Relaxed crystal structures

LiRhB (Fddd), relaxed in r2SCAN:
{"group": "Fddd", "origin": 2, "cell": {"a": 6.09, "b": 9.144, "c": 10.344}, "sites": [["Li", "16c", 0, 0, 0], ["Rh", "16g", 0.125, 0.125, 0.4921], ["B", "16f", 0.125, 0.4498, 0.125]]}

CoBeB (Pnma), relaxed in r2SCAN:
{"group": "Pnma", "cell": {"a": 4.972, "b": 3.045, "c": 5.882}, "sites": [["Co", "4c", 0.0449, 0.25, 0.6783], ["Be", "4c", 0.145, 0.25, 0.0552], ["B", "4c", 0.745, 0.25, 0.1292]]}

CoNiB (P4/mbm), relaxed in r2SCAN:
{"group": "P4/mbm", "cell": {"a": 4.941, "c": 4.219}, "sites": [["Co", "4g", 0.165, 0.665, 0], ["Ni", "4h", 0.6691, 0.1691, 0.5], ["B", "4e", 0, 0, 0.2518]]}

CoBeB (Cmcm), relaxed in r2SCAN:
{"group": "Cmcm", "cell": {"a": 2.579, "b": 12.022, "c": 2.993}, "sites": [["Co", "4c", 0, 0.4023, 0.25], ["Be", "4c", 0, 0.2054, 0.25], ["B", "4c", 0, 0.0405, 0.25]]}

CoBeB (Ima2), relaxed in r2SCAN:
{"group": "Ima2", "cell": {"a": 3.76, "b": 5.008, "c": 4.84}, "sites": [["Co", "4b", 0.25, 0.6846, 0.168], ["Be", "4b", 0.25, 0.3559, 0.855], ["B", "4a", 0, 0, -0.0092]]}

CoBeB (P-62m), relaxed in r2SCAN:
{"group": "P-62m", "cell": {"a": 5.283, "c": 2.788}, "sites": [["Co", "3g", 0.5957, 0, 0.5], ["Be", "3f", 0.2479, 0, 0], ["B", "2c", "1/3", "2/3", 0], ["B", "1b", 0, 0, 0.5]]}
